Relaxed structures from a DFT study of interstitial Cr inside the layer in free-standing monolayer 2H-MoS2

They can include metastable forms and reference structures, such as a clean host or a free molecule. Learned potentials proposed many of the starting structures, and made any amorphous part.

A slab (CrMo36S72), relaxed in HSE06:
109
Lattice="18.902 0 0 -9.451 16.3696 0 0 0 19" pbc="T T F"
S 0.001 2.192 7.755
S -7.552 15.274 7.755
S 7.554 15.274 7.755
S 3.176 1.833 8.015
S 6.32 1.824 8.025
S 9.452 1.82 8.036
S 12.583 1.824 8.025
S 15.728 1.833 8.015
S -1.601 4.616 8.017
S 1.603 4.616 8.017
S 4.74 4.561 8.025
S 7.882 4.55 8.035
S 11.022 4.55 8.035
S 14.164 4.561 8.025
S -3.153 7.295 8.032
S 0.001 7.303 8.028
S 3.155 7.295 8.032
S 6.302 7.275 8.036
S 9.452 7.27 8.035
S 12.601 7.275 8.036
S -4.709 9.991 8.032
S -1.569 10.007 8.038
S 1.571 10.007 8.038
S 4.711 9.991 8.032
S 7.871 9.985 8.025
S 11.032 9.985 8.025
S -6.254 12.674 8.017
S -3.125 12.718 8.028
S 0.001 12.726 8.038
S 3.127 12.718 8.028
S 6.256 12.674 8.017
S 9.452 12.704 8.015
S -4.652 15.449 8.017
S 4.654 15.449 8.017
S -1.555 15.453 8.032
S 1.557 15.453 8.032
Mo 0.001 0 8.327
Mo -1.586 2.776 9.532
Mo 1.588 2.776 9.532
Mo -7.84 13.608 9.532
Mo 7.842 13.608 9.532
Mo -6.253 16.357 9.532
Mo 6.255 16.357 9.532
Mo 6.33 0.001 9.575
Mo 9.452 -0.001 9.586
Mo 12.574 0.001 9.575
Mo 4.738 2.735 9.564
Mo 7.881 2.732 9.582
Mo 11.023 2.732 9.582
Mo 14.166 2.735 9.563
Mo -3.164 5.481 9.575
Mo 0.001 5.489 9.567
Mo 3.166 5.481 9.575
Mo 6.307 5.459 9.582
Mo 9.452 5.457 9.585
Mo 12.597 5.459 9.582
Mo -4.724 8.185 9.586
Mo -1.574 8.194 9.586
Mo 1.576 8.194 9.586
Mo 4.726 8.185 9.586
Mo 7.878 8.179 9.582
Mo 11.026 8.179 9.582
Mo -6.286 10.888 9.575
Mo -3.142 10.909 9.586
Mo 0.001 10.913 9.59
Mo 3.143 10.909 9.586
Mo 6.288 10.888 9.575
Mo 9.452 10.9 9.564
Mo -4.696 13.625 9.567
Mo -1.567 13.637 9.586
Mo 1.569 13.637 9.586
Mo 4.698 13.625 9.567
Cr 0.001 0 10.536
S 3.146 1.816 11.071
S 6.302 1.823 11.123
S 9.452 1.822 11.132
S 12.602 1.823 11.123
S 15.758 1.816 11.071
S 4.73 4.546 11.123
S 7.878 4.548 11.133
S 11.026 4.548 11.133
S 14.174 4.546 11.123
S -1.589 4.571 11.101
S 1.591 4.571 11.101
S -3.151 7.283 11.134
S 0.001 7.284 11.133
S 3.153 7.283 11.134
S 6.304 7.274 11.132
S 9.452 7.274 11.133
S 12.6 7.274 11.132
S -4.719 9.998 11.134
S -1.573 10.005 11.139
S 1.574 10.005 11.139
S 4.721 9.998 11.134
S 7.88 10.001 11.123
S 11.024 10.001 11.123
S -6.287 12.707 11.101
S -3.142 12.728 11.133
S 0.001 12.73 11.139
S 3.144 12.728 11.133
S 6.289 12.707 11.101
S 9.452 12.738 11.071
S -4.696 15.462 11.101
S -1.567 15.458 11.134
S 1.569 15.458 11.134
S 4.698 15.462 11.101
S 0.001 2.065 11.245
S -7.662 15.337 11.245
S 7.664 15.337 11.245

A slab (CrMo36S72, net moment 2 μB), relaxed in HSE06:
109
Lattice="18.902 0 0 -9.451 16.3696 0 0 0 19" pbc="T T F"
S -0.003 1.847 7.347
S 3.143 1.81 7.339
S 6.291 1.814 7.309
S 9.449 1.815 7.297
S 12.606 1.815 7.309
S 15.754 1.81 7.339
S 4.722 4.54 7.305
S 7.872 4.541 7.295
S 11.025 4.541 7.295
S 14.175 4.54 7.305
S -1.584 4.551 7.311
S 1.579 4.551 7.311
S -3.155 7.279 7.293
S -0.002 7.278 7.295
S 3.15 7.279 7.293
S 6.298 7.271 7.295
S 9.449 7.27 7.296
S 12.599 7.271 7.295
S -4.73 10.006 7.298
S -1.58 10.009 7.292
S 1.575 10.009 7.292
S 4.725 10.006 7.298
S 7.874 9.999 7.31
S 11.023 9.999 7.31
S -6.32 12.734 7.331
S -3.165 12.738 7.307
S -0.002 12.736 7.295
S 3.16 12.738 7.307
S 6.315 12.734 7.331
S 9.449 12.717 7.347
S -4.75 15.465 7.332
S -1.583 15.46 7.301
S 1.578 15.46 7.301
S 4.745 15.465 7.332
S -7.903 15.457 7.398
S 7.898 15.457 7.398
Mo 7.875 2.725 8.847
Mo 11.022 2.725 8.847
Mo -3.157 5.471 8.85
Mo 3.152 5.471 8.85
Mo 6.3 5.454 8.844
Mo 9.449 5.45 8.842
Mo 12.597 5.454 8.844
Mo -1.578 8.191 8.84
Mo 1.574 8.191 8.84
Mo 4.723 8.184 8.842
Mo 7.872 8.173 8.847
Mo 11.025 8.173 8.847
Mo 14.174 8.184 8.842
Mo -3.152 10.912 8.846
Mo -0.002 10.915 8.84
Mo 3.147 10.912 8.846
Mo -1.577 13.64 8.847
Mo 1.572 13.64 8.847
Mo -0.002 16.367 8.846
Mo 3.163 0.009 8.909
Mo 15.734 0.009 8.909
Mo -0.002 0.069 8.895
Mo 4.728 2.73 8.867
Mo 14.169 2.73 8.867
Mo 1.595 2.759 8.88
Mo 17.301 2.759 8.88
Mo -0.002 5.469 8.853
Mo 6.291 10.9 8.859
Mo 9.449 10.887 8.874
Mo 12.606 10.9 8.859
Mo -4.73 13.637 8.874
Mo 4.725 13.638 8.873
Mo 7.887 13.583 8.907
Mo 11.01 13.583 8.907
Mo -3.148 16.367 8.86
Mo 3.143 16.367 8.86
S 3.167 1.844 10.432
S 6.312 1.82 10.404
S 9.448 1.816 10.393
S 12.585 1.82 10.404
S 15.73 1.844 10.432
S 7.876 4.545 10.391
S 11.021 4.545 10.391
S -1.589 4.59 10.409
S 1.584 4.59 10.409
S 4.73 4.561 10.4
S 14.167 4.561 10.4
S -3.154 7.289 10.393
S -0.002 7.292 10.391
S 3.149 7.289 10.393
S 6.296 7.269 10.391
S 9.448 7.263 10.392
S 12.602 7.269 10.391
S -4.718 9.993 10.397
S -1.574 10.005 10.389
S 1.57 10.005 10.389
S 4.713 9.993 10.397
S 7.863 9.974 10.407
S 11.034 9.974 10.407
S -6.281 12.692 10.427
S -3.142 12.724 10.402
S -0.002 12.728 10.392
S 3.137 12.724 10.402
S 6.276 12.693 10.427
S -4.696 15.454 10.426
S -1.569 15.455 10.398
S 1.564 15.455 10.398
S 4.691 15.454 10.426
S -0.002 1.928 10.459
S 9.448 12.667 10.451
S -7.745 15.37 10.587
S 7.74 15.37 10.587
Cr 9.448 16.302 11.708

A slab (CrMo36S72, charge -1, net moment 1 μB), relaxed in r2SCAN+rVV10:
109
Lattice="19.0338 0 0 -9.5169 16.4837 0 0 0 19" pbc="T T F"
S 0 2.105 7.794
S -7.615 15.398 7.756
S 7.616 15.399 7.757
S 3.2 1.841 7.964
S 6.366 1.836 7.965
S 9.517 1.835 7.973
S 12.667 1.836 7.965
S 15.832 1.842 7.963
S -1.608 4.631 7.96
S 1.607 4.63 7.96
S 4.769 4.593 7.972
S 7.935 4.588 7.978
S 11.098 4.588 7.978
S 14.264 4.594 7.971
S -3.174 7.338 7.975
S 0 7.339 7.973
S 3.174 7.338 7.976
S 6.348 7.333 7.984
S 9.517 7.334 7.986
S 12.685 7.333 7.983
S -4.742 10.058 7.978
S -1.58 10.065 7.976
S 1.58 10.065 7.976
S 4.743 10.058 7.978
S 7.932 10.075 7.986
S 11.101 10.075 7.986
S -6.292 12.766 7.971
S -3.143 12.798 7.967
S 0 12.804 7.972
S 3.143 12.798 7.967
S 6.292 12.767 7.971
S 9.517 12.831 8.006
S -4.671 15.551 7.962
S -1.562 15.554 7.965
S 1.562 15.554 7.965
S 4.671 15.551 7.962
Mo 9.518 16.422 8.483
Mo -1.613 2.795 9.497
Mo 1.612 2.795 9.497
Mo 4.776 2.752 9.515
Mo 7.937 2.753 9.529
Mo 11.096 2.753 9.528
Mo 14.258 2.753 9.514
Mo -3.18 5.514 9.528
Mo 0 5.513 9.522
Mo 3.18 5.514 9.528
Mo 6.35 5.5 9.534
Mo 9.517 5.501 9.537
Mo 12.684 5.501 9.534
Mo -4.754 8.239 9.539
Mo -1.584 8.243 9.536
Mo 1.584 8.243 9.536
Mo 4.754 8.239 9.539
Mo 7.931 8.246 9.542
Mo 11.102 8.246 9.542
Mo -6.32 10.966 9.536
Mo -3.156 10.977 9.535
Mo 0 10.98 9.535
Mo 3.157 10.978 9.535
Mo 6.321 10.966 9.536
Mo 9.517 10.997 9.542
Mo -7.854 13.713 9.521
Mo -4.712 13.712 9.524
Mo -1.572 13.724 9.529
Mo 1.572 13.724 9.529
Mo 4.712 13.712 9.524
Mo 7.854 13.713 9.521
Mo -6.261 16.468 9.498
Mo -3.127 16.479 9.52
Mo 0 16.48 9.527
Mo 3.128 16.48 9.52
Mo 6.261 16.469 9.497
Cr 9.52 16.332 10.573
S 3.181 1.826 11.038
S 15.852 1.827 11.037
S 6.353 1.834 11.078
S 9.517 1.832 11.084
S 12.68 1.834 11.078
S -1.598 4.593 11.071
S 1.598 4.593 11.071
S 4.763 4.576 11.081
S 7.932 4.581 11.089
S 11.101 4.581 11.089
S 14.271 4.577 11.081
S -3.171 7.327 11.094
S 0 7.325 11.091
S 3.171 7.327 11.094
S 6.345 7.327 11.094
S 9.517 7.329 11.096
S 12.689 7.327 11.094
S -4.742 10.062 11.096
S -1.579 10.066 11.096
S 1.58 10.066 11.096
S 4.742 10.062 11.096
S 7.929 10.08 11.095
S 11.105 10.08 11.095
S -6.298 12.785 11.08
S -3.147 12.807 11.092
S 0 12.81 11.092
S 3.148 12.808 11.092
S 6.299 12.786 11.08
S 9.517 12.856 11.06
S -4.693 15.563 11.066
S -1.568 15.56 11.087
S 1.569 15.56 11.087
S 4.694 15.563 11.066
S -0.001 1.98 11.16
S -7.638 15.444 11.244
S 7.641 15.447 11.241

A slab (CrMo36S72, charge -1, net moment 1 μB), relaxed in HSE06:
109
Lattice="18.902 0 0 -9.451 16.3696 0 0 0 19" pbc="T T F"
S -0.001 2.088 7.765
S -7.565 15.296 7.754
S 7.568 15.299 7.755
S 3.179 1.827 7.94
S 6.321 1.829 7.929
S 9.451 1.828 7.933
S 12.58 1.829 7.928
S 15.721 1.829 7.938
S -1.596 4.591 7.931
S 1.595 4.59 7.931
S 4.737 4.564 7.938
S 7.881 4.563 7.941
S 11.021 4.563 7.941
S 14.165 4.565 7.937
S -3.152 7.287 7.94
S 0 7.285 7.937
S 3.153 7.287 7.94
S 12.595 7.288 7.95
S -4.712 9.992 7.944
S -1.569 9.995 7.938
S 1.57 9.995 7.938
S 4.713 9.992 7.945
S -6.255 12.687 7.95
S -3.123 12.711 7.93
S 0 12.716 7.93
S 3.124 12.711 7.93
S 6.256 12.688 7.949
S -4.642 15.447 7.933
S -1.551 15.449 7.923
S 1.551 15.449 7.923
S 4.642 15.447 7.932
S 6.306 7.288 7.95
S 9.451 7.291 7.953
S 7.882 10.014 7.961
S 11.021 10.014 7.96
S 9.452 12.756 7.999
Mo 9.453 16.315 8.519
Mo 6.351 0 9.474
Mo 9.451 -0.001 9.477
Mo 12.552 0 9.474
Mo 4.745 2.738 9.476
Mo 7.883 2.739 9.482
Mo 11.018 2.739 9.482
Mo 14.156 2.739 9.474
Mo 1.602 2.77 9.465
Mo 17.298 2.77 9.464
Mo -3.159 5.477 9.486
Mo 0 5.474 9.482
Mo 3.159 5.476 9.486
Mo 6.307 5.467 9.491
Mo 9.451 5.468 9.493
Mo 12.595 5.467 9.49
Mo -4.72 8.185 9.495
Mo -1.573 8.186 9.49
Mo 1.573 8.186 9.49
Mo 4.721 8.185 9.496
Mo 7.877 8.194 9.503
Mo 11.025 8.194 9.503
Mo -6.276 10.892 9.499
Mo -3.133 10.903 9.49
Mo 0 10.905 9.487
Mo 3.134 10.903 9.49
Mo 6.277 10.893 9.499
Mo 9.451 10.927 9.514
Mo -7.793 13.625 9.507
Mo -4.674 13.619 9.486
Mo -1.56 13.631 9.48
Mo 1.561 13.631 9.48
Mo 4.676 13.62 9.485
Mo 7.794 13.626 9.506
Mo -6.207 16.36 9.474
Mo 6.207 16.363 9.472
Cr 9.457 16.177 10.662
S 3.165 1.82 10.997
S 6.315 1.824 11.026
S 9.451 1.822 11.027
S 12.587 1.825 11.025
S 15.735 1.821 10.996
S -1.589 4.564 11.023
S 1.588 4.563 11.023
S 4.733 4.551 11.032
S 7.879 4.552 11.036
S 11.023 4.552 11.036
S 14.169 4.551 11.031
S -3.147 7.279 11.042
S 0 7.276 11.039
S 3.147 7.279 11.042
S 6.3 7.279 11.044
S 9.451 7.281 11.047
S 12.602 7.279 11.044
S -4.704 9.993 11.046
S -1.566 9.997 11.041
S 1.567 9.997 11.041
S 4.705 9.993 11.046
S -6.241 12.692 11.041
S -3.118 12.719 11.04
S 0.001 12.723 11.034
S 3.12 12.72 11.039
S 6.243 12.693 11.041
S 9.451 12.773 11.031
S -4.64 15.457 11.02
S -1.552 15.454 11.03
S 1.553 15.454 11.029
S 4.642 15.458 11.019
S -0.001 1.99 11.143
S 7.871 10.011 11.053
S 11.031 10.011 11.053
S -7.517 15.318 11.246
S 7.524 15.324 11.24

A slab (CrMo36S72, charge -2, net moment 2 μB), relaxed in r2SCAN+rVV10:
109
Lattice="19.0338 0 0 -9.5169 16.4837 0 0 0 19" pbc="T T F"
S 0 2.141 7.774
S -7.662 15.41 7.774
S 7.664 15.412 7.774
S -1.606 4.644 7.945
S 1.606 4.643 7.945
S 3.174 7.344 7.95
S 0 7.353 7.945
S -1.58 10.075 7.948
S 1.581 10.075 7.948
S 4.743 10.061 7.95
S -6.297 12.768 7.945
S -3.148 12.805 7.946
S 0 12.812 7.948
S 3.149 12.805 7.945
S 6.298 12.769 7.945
S -4.691 15.55 7.945
S 1.569 15.558 7.95
S 4.692 15.551 7.945
S 3.175 1.831 7.976
S 6.35 1.831 7.961
S 9.517 1.831 7.962
S 12.683 1.832 7.96
S 15.858 1.832 7.975
S 4.763 4.581 7.96
S 7.932 4.578 7.965
S 11.102 4.578 7.965
S 14.271 4.582 7.961
S -3.174 7.344 7.95
S 6.346 7.323 7.962
S 9.517 7.323 7.965
S 12.688 7.324 7.962
S -4.742 10.06 7.95
S 7.93 10.065 7.96
S 11.105 10.065 7.961
S 9.518 12.814 7.975
S -1.568 15.558 7.95
Mo 0.002 0 8.518
Mo 4.761 2.747 9.513
Mo 7.933 2.745 9.518
Mo 11.101 2.745 9.517
Mo 14.273 2.747 9.513
Mo -1.593 2.827 9.501
Mo 1.591 2.827 9.501
Mo -3.179 5.527 9.509
Mo 0 5.538 9.505
Mo 3.18 5.527 9.509
Mo 6.346 5.495 9.518
Mo 9.517 5.493 9.52
Mo 12.689 5.495 9.518
Mo -4.753 8.243 9.513
Mo 4.754 8.243 9.512
Mo 7.93 8.238 9.517
Mo 11.105 8.238 9.518
Mo -1.584 8.256 9.509
Mo 1.585 8.256 9.508
Mo -6.318 10.964 9.509
Mo -3.157 10.981 9.509
Mo 0.001 10.988 9.509
Mo 3.158 10.981 9.508
Mo 6.319 10.964 9.509
Mo 9.517 10.984 9.513
Mo -7.864 13.688 9.501
Mo -4.719 13.712 9.505
Mo -1.573 13.725 9.509
Mo 1.574 13.725 9.508
Mo 4.72 13.712 9.504
Mo 7.865 13.689 9.501
Mo -6.271 16.446 9.501
Mo 6.273 16.447 9.5
Mo -3.139 16.471 9.509
Mo 0 16.477 9.513
Mo 3.14 16.471 9.509
Cr 0.002 -0.001 10.663
S 3.158 1.821 11.039
S 15.875 1.822 11.039
S 9.517 12.834 11.039
S 6.345 1.826 11.068
S 9.517 1.826 11.071
S 12.689 1.826 11.068
S -1.601 4.633 11.06
S 1.602 4.633 11.06
S 4.756 4.579 11.068
S 7.93 4.576 11.073
S 11.104 4.576 11.073
S 14.278 4.579 11.068
S -3.17 7.342 11.07
S 0 7.349 11.068
S 3.171 7.342 11.07
S 6.342 7.326 11.071
S 9.517 7.325 11.073
S 12.692 7.326 11.071
S -4.741 10.064 11.07
S -1.579 10.075 11.069
S 1.581 10.075 11.069
S 4.742 10.065 11.07
S 7.928 10.073 11.068
S 11.106 10.073 11.068
S -6.304 12.777 11.06
S -3.151 12.807 11.069
S 0.001 12.812 11.069
S 3.152 12.807 11.068
S 6.305 12.778 11.059
S -4.702 15.552 11.06
S -1.571 15.555 11.07
S 1.572 15.556 11.07
S 4.704 15.552 11.059
S 0 2.115 11.226
S -7.684 15.423 11.226
S 7.686 15.425 11.225

A slab (CrMo36S72, net moment 6 μB), relaxed in r2SCAN+rVV10:
109
Lattice="19.0338 0 0 -9.5169 16.4837 0 0 0 19" pbc="T T F"
S 9.518 1.831 7.149
S 7.931 4.578 7.149
S 11.103 4.578 7.149
S 6.345 7.325 7.148
S 9.517 7.325 7.149
S 12.689 7.326 7.149
S 1.586 10.073 7.149
S 0 12.821 7.15
S 0.001 1.823 7.188
S 3.174 1.831 7.163
S 6.345 1.832 7.153
S 12.691 1.833 7.153
S 15.862 1.833 7.164
S -1.587 4.573 7.161
S 1.588 4.572 7.16
S 4.759 4.577 7.153
S 14.275 4.578 7.153
S -3.173 7.326 7.151
S 0 7.323 7.153
S 3.172 7.325 7.15
S -4.759 10.074 7.151
S -1.587 10.073 7.15
S 4.759 10.074 7.15
S 7.932 10.072 7.152
S 11.101 10.072 7.153
S -6.351 12.822 7.161
S -3.175 12.822 7.153
S 3.176 12.823 7.152
S 6.351 12.823 7.16
S 9.517 12.819 7.163
S -7.939 15.572 7.188
S -4.763 15.571 7.161
S -1.586 15.568 7.151
S 1.588 15.568 7.151
S 4.765 15.573 7.16
S 7.94 15.573 7.187
Mo 0.001 0 8.746
Mo 3.182 0.01 8.725
Mo 6.349 0 8.71
Mo 9.518 0 8.706
Mo 12.687 0.001 8.71
Mo 15.854 0.012 8.725
Mo 1.602 2.749 8.725
Mo 4.764 2.749 8.713
Mo 7.934 2.747 8.706
Mo 11.101 2.748 8.706
Mo 14.271 2.751 8.713
Mo 17.435 2.75 8.726
Mo -3.175 5.498 8.71
Mo 0 5.495 8.714
Mo 3.175 5.497 8.709
Mo 6.347 5.495 8.705
Mo 9.517 5.494 8.704
Mo 12.687 5.496 8.706
Mo -4.76 8.241 8.706
Mo -1.586 8.243 8.707
Mo 1.586 8.243 8.706
Mo 4.759 8.241 8.705
Mo 7.93 8.238 8.705
Mo 11.103 8.239 8.706
Mo -3.172 10.989 8.707
Mo 0 10.989 8.705
Mo 3.172 10.989 8.706
Mo 6.343 10.985 8.709
Mo 9.516 10.983 8.713
Mo 12.69 10.985 8.71
Mo -4.758 13.735 8.715
Mo -1.586 13.736 8.707
Mo 1.586 13.736 8.706
Mo 4.758 13.737 8.714
Mo 7.936 13.723 8.724
Mo 11.098 13.722 8.725
S 3.19 1.841 10.284
S 6.353 1.833 10.266
S 9.518 1.832 10.262
S 12.682 1.834 10.266
S 15.845 1.842 10.284
S 0.001 1.873 10.325
S -1.591 4.593 10.272
S 1.592 4.592 10.271
S 4.764 4.584 10.265
S 7.932 4.579 10.261
S 11.101 4.579 10.261
S 14.27 4.585 10.266
S -3.174 7.33 10.263
S 0 7.331 10.264
S 3.173 7.329 10.262
S 6.345 7.325 10.262
S 9.516 7.323 10.261
S 12.688 7.326 10.262
S -4.757 10.071 10.263
S -1.585 10.074 10.262
S 1.586 10.074 10.262
S 4.756 10.071 10.262
S 7.928 10.065 10.265
S 11.104 10.065 10.265
S -6.336 12.808 10.272
S -3.169 12.818 10.265
S 0.001 12.82 10.262
S 3.169 12.819 10.264
S 6.336 12.809 10.271
S 9.516 12.8 10.283
S -7.894 15.546 10.324
S 7.895 15.547 10.324
S -4.744 15.565 10.272
S -1.582 15.567 10.263
S 1.584 15.567 10.263
S 4.745 15.566 10.271
Cr 0.001 -0.001 11.852

A slab (CrMo36S72, net moment 6 μB), relaxed in HSE06:
109
Lattice="18.902 0 0 -9.451 16.3696 0 0 0 19" pbc="T T F"
S 3.155 1.821 7.129
S 6.301 1.819 7.118
S 9.452 1.819 7.112
S 12.602 1.819 7.118
S 15.748 1.821 7.128
S -1.577 4.542 7.126
S 1.578 4.542 7.126
S 4.727 4.547 7.119
S 7.876 4.547 7.112
S 11.027 4.547 7.112
S 14.177 4.547 7.118
S -3.149 7.275 7.114
S 0.001 7.272 7.117
S 3.151 7.275 7.114
S 6.301 7.275 7.113
S 9.452 7.275 7.112
S 12.602 7.275 7.113
S -4.725 10.003 7.114
S -1.575 10.003 7.112
S 1.576 10.003 7.112
S 4.726 10.003 7.114
S 7.877 10.003 7.118
S 11.026 10.003 7.119
S -6.305 12.732 7.126
S -3.153 12.733 7.117
S 0.001 12.732 7.112
S 3.154 12.733 7.116
S 6.306 12.732 7.126
S 9.452 12.727 7.129
S -4.728 15.464 7.126
S -1.575 15.46 7.114
S 1.576 15.46 7.114
S 4.729 15.464 7.125
S 0.001 1.816 7.152
S -7.878 15.461 7.152
S 7.879 15.461 7.151
Mo 0 -0.001 8.698
Mo 3.167 0.016 8.682
Mo 6.307 -0.001 8.666
Mo 9.452 0 8.661
Mo 12.596 -0.001 8.666
Mo 15.736 0.016 8.681
Mo 1.599 2.734 8.682
Mo 4.732 2.731 8.671
Mo 7.879 2.729 8.661
Mo 11.024 2.729 8.661
Mo 14.171 2.731 8.671
Mo 17.305 2.734 8.682
Mo -3.152 5.462 8.666
Mo 0.001 5.458 8.671
Mo 3.153 5.462 8.666
Mo 6.304 5.458 8.661
Mo 9.452 5.456 8.659
Mo 12.599 5.458 8.661
Mo -4.725 8.184 8.661
Mo -1.574 8.186 8.662
Mo 1.576 8.186 8.662
Mo 4.726 8.184 8.661
Mo 7.876 8.181 8.661
Mo 11.027 8.181 8.661
Mo -6.296 10.908 8.666
Mo -3.148 10.912 8.661
Mo 0.001 10.913 8.659
Mo 3.15 10.912 8.661
Mo 6.298 10.908 8.666
Mo 9.452 10.906 8.671
Mo -4.723 13.64 8.671
Mo -1.573 13.64 8.661
Mo 1.575 13.64 8.661
Mo 4.724 13.64 8.671
Mo 7.882 13.619 8.682
Mo 11.021 13.619 8.682
S 3.172 1.831 10.232
S 6.312 1.82 10.213
S 9.452 1.819 10.209
S 12.592 1.82 10.213
S 15.731 1.831 10.232
S 7.879 4.548 10.208
S 11.025 4.548 10.208
S -1.581 4.561 10.219
S 1.582 4.561 10.219
S 4.732 4.555 10.213
S 14.171 4.555 10.213
S -3.15 7.28 10.211
S 0.001 7.282 10.211
S 3.152 7.28 10.211
S 6.301 7.275 10.209
S 9.452 7.272 10.208
S 12.602 7.275 10.209
S -4.721 10 10.211
S -1.573 10.004 10.208
S 1.574 10.004 10.208
S 4.722 10 10.211
S 7.872 9.994 10.213
S 11.031 9.994 10.213
S -6.291 12.719 10.219
S -3.144 12.728 10.211
S 0.001 12.73 10.208
S 3.145 12.728 10.211
S 6.292 12.719 10.219
S 9.451 12.707 10.232
S -4.709 15.458 10.219
S -1.569 15.458 10.21
S 1.571 15.458 10.21
S 4.71 15.458 10.219
S 0 1.856 10.257
S -7.842 15.441 10.257
S 7.843 15.441 10.257
Cr 0 0 11.888

A slab (CrMo36S72, charge +1, net moment 1 μB), relaxed in HSE06:
109
Lattice="18.902 0 0 -9.451 16.3696 0 0 0 19" pbc="T T F"
S -7.679 15.347 7.843
S 4.52 15.345 7.839
S 6.308 1.824 7.941
S 9.438 1.824 7.941
S 4.727 4.552 7.949
S 7.873 4.552 7.942
S 11.018 4.552 7.948
S -1.578 4.763 7.879
S -3.17 7.339 7.949
S 0.014 7.339 7.949
S 3.155 7.281 7.947
S 6.301 7.272 7.943
S 9.444 7.272 7.943
S 12.591 7.281 7.947
S -4.721 10.005 7.938
S -1.578 10.018 7.941
S 1.565 10.004 7.938
S 4.72 9.989 7.942
S 7.873 9.992 7.946
S 11.025 9.989 7.942
S -6.254 12.68 7.935
S -3.138 12.721 7.936
S -0.019 12.721 7.935
S 3.097 12.679 7.934
S 6.287 12.709 7.942
S 9.459 12.709 7.943
S -4.661 15.442 7.935
S 1.504 15.442 7.933
S -1.579 15.452 7.934
S -0.025 1.806 8.003
S 3.163 1.819 7.953
S 12.582 1.82 7.951
S 15.768 1.804 8.001
S 1.575 4.565 7.961
S 14.171 4.565 7.961
S 7.87 15.463 7.999
Cr 17.323 0.914 9.501
Mo 1.606 2.748 9.503
Mo 4.736 2.726 9.493
Mo 7.873 2.735 9.492
Mo 11.01 2.726 9.492
Mo 14.14 2.748 9.501
Mo -1.577 3.161 9.537
Mo -3.162 5.547 9.51
Mo 0.005 5.547 9.51
Mo 3.153 5.469 9.498
Mo 6.302 5.458 9.494
Mo 9.443 5.458 9.494
Mo 12.592 5.469 9.498
Mo -4.743 8.212 9.499
Mo -1.578 8.225 9.502
Mo 1.586 8.212 9.499
Mo 4.729 8.18 9.495
Mo 7.873 8.178 9.494
Mo 11.016 8.18 9.495
Mo -3.149 10.916 9.495
Mo -0.007 10.916 9.494
Mo 3.132 10.887 9.492
Mo 6.289 10.9 9.491
Mo 9.456 10.9 9.492
Mo 12.614 10.888 9.493
Mo -7.807 13.589 9.487
Mo -4.695 13.621 9.49
Mo -1.578 13.636 9.491
Mo 1.538 13.621 9.489
Mo 4.65 13.589 9.485
Mo 7.873 13.598 9.483
Mo -9.087 16.152 9.478
Mo 5.93 16.151 9.471
Mo -6.225 16.332 9.488
Mo 3.068 16.332 9.486
Mo -3.124 16.368 9.49
Mo -0.032 16.368 9.49
S -0.02 1.829 10.997
S 3.169 1.814 11.038
S 6.309 1.822 11.042
S 9.437 1.822 11.042
S 12.577 1.814 11.036
S 15.767 1.827 10.998
S 4.732 4.549 11.041
S 11.014 4.549 11.041
S 1.586 4.565 11.046
S 7.873 4.55 11.044
S 14.16 4.564 11.046
S 3.159 7.283 11.048
S 6.303 7.272 11.045
S 9.443 7.272 11.045
S 12.587 7.283 11.048
S 4.721 9.993 11.043
S 7.873 9.995 11.038
S 11.024 9.993 11.044
S -6.257 12.684 11.045
S -3.139 12.725 11.048
S -0.017 12.725 11.048
S 3.101 12.685 11.043
S 6.286 12.718 11.028
S 9.459 12.718 11.029
S -4.664 15.443 11.044
S 1.508 15.443 11.042
S -1.578 15.453 11.047
S 7.872 15.486 10.985
S -3.174 7.349 11.059
S 0.018 7.35 11.059
S -4.724 10.011 11.052
S -1.578 10.026 11.053
S 1.567 10.011 11.052
S -7.691 15.347 11.124
S 4.535 15.348 11.12
S -1.578 4.792 11.161
